Relaxed surfaces of Zn2AgInTe4 (I-4)

Miller indices refer to the conventional cell with roughly a = 6.3 Å, c = 12.4 Å. A slab's termination, or an adsorbate's site, needn't be the most stable one. Unless it was free, the lattice is the bulk crystal's, which may come from another functional.

A (103) slab (6 Ag, 6 In, 24 Te and 12 Zn atoms), relaxed in r2SCAN+rVV10 with the first 18 atoms held:
48
Lattice="11.7068 0 0 3.3543 12.0757 0 0 0 24.792" pbc="T T F"
Ag 9.174 3.955 10.664
Ag 10.852 9.993 10.664
Te 10.932 1.859 11.005
Te 12.609 7.897 11.005
Zn 1.644 2.795 11.53
Zn 3.321 8.833 11.53
Te 3.347 0.825 11.996
Te 5.024 6.863 11.996
Zn 5.82 1.635 12.396
Zn 7.497 7.673 12.396
Te 9.047 5.599 12.874
Te 10.724 11.636 12.874
In 9.996 0.475 13.262
In 11.673 6.513 13.262
Te 1.631 4.296 13.709
Te 3.309 10.334 13.709
Ag 4.143 5.353 14.128
Ag 5.82 11.391 14.128
Te 5.81 6.433 7.429
Te 7.689 12.074 7.441
Ag 3.067 2.179 8.099
Te 9.929 5.208 8.231
Te 11.759 11.262 8.305
Zn 8.023 6.875 8.593
Zn 6.479 0.796 8.691
Te 4.006 10.026 9.279
Zn 11.974 5.971 9.404
Te 2.305 4.285 9.459
Zn 13.903 11.855 9.487
In 5.007 5.202 9.689
In 6.562 11.052 9.797
Te 6.625 2.894 10.255
Te 8.349 8.896 10.266
Te 5.93 3.234 14.505
Te 7.586 9.284 14.469
Zn 10.122 10.104 15.001
Zn 8.399 4.354 15.111
Zn 2.431 8.547 15.333
Zn 0.977 2.508 15.396
Te 10.09 2.264 15.457
Te 11.635 8.029 15.62
In 4.917 1.226 16.098
In 6.588 7.29 16.139
Te 2.278 0.76 16.639
Te 3.918 6.886 16.558
Ag 8.486 0.625 16.717
Te 8.243 5.558 17.36
Te 9.719 11.329 17.361

A (110) slab (6 Ag, 6 In, 24 Te and 12 Zn atoms), relaxed in r2SCAN+rVV10:
48
Lattice="8.8621 0 0 0 12.4705 0 0 0 27.8436" pbc="T T F"
Te 2.529 10.902 6.737
Te 6.681 10.777 7.212
Zn 4.503 11.971 7.932
In 0.299 11.556 8.198
Te 8.749 7.894 9.207
Te 4.305 7.842 9.302
Ag 2.117 9.591 9.269
Zn 6.475 9.204 9.414
Te 4.441 1.596 9.464
Te 0.079 1.544 9.58
Zn 2.247 2.777 10.122
Ag 6.69 2.942 10.147
Zn 4.407 6.571 11.498
Te 2.329 4.834 11.623
In 0.031 6.508 11.568
Te 6.761 10.872 11.581
Te 2.123 11.008 11.708
Zn 8.802 0.064 11.84
In 4.517 0.019 11.871
Te 6.545 4.957 11.878
Te 4.349 7.97 13.776
Te 8.746 1.724 13.858
Ag 2.197 3.238 13.872
Zn 6.635 3.292 13.949
Zn 2.227 9.528 13.894
Te 0.116 7.959 13.986
Ag 6.665 9.474 13.971
Te 4.513 1.735 14.068
Zn 0.06 6.3 16.004
In 4.345 6.255 15.973
Te 2.317 11.192 15.965
Te 6.739 4.773 16.136
Te 6.534 11.069 16.221
Zn 4.455 0.335 16.345
In 8.831 0.272 16.276
Te 2.101 4.636 16.262
Zn 6.616 9.013 17.721
Ag 2.172 9.178 17.697
Te 8.783 7.78 18.263
Zn 2.387 2.968 18.429
Te 4.421 7.831 18.38
Te 4.558 1.607 18.542
Te 0.113 1.659 18.637
Ag 6.745 3.356 18.575
In 8.563 5.321 19.646
Zn 4.359 5.736 19.912
Te 2.181 4.541 20.631
Te 6.333 4.666 21.107
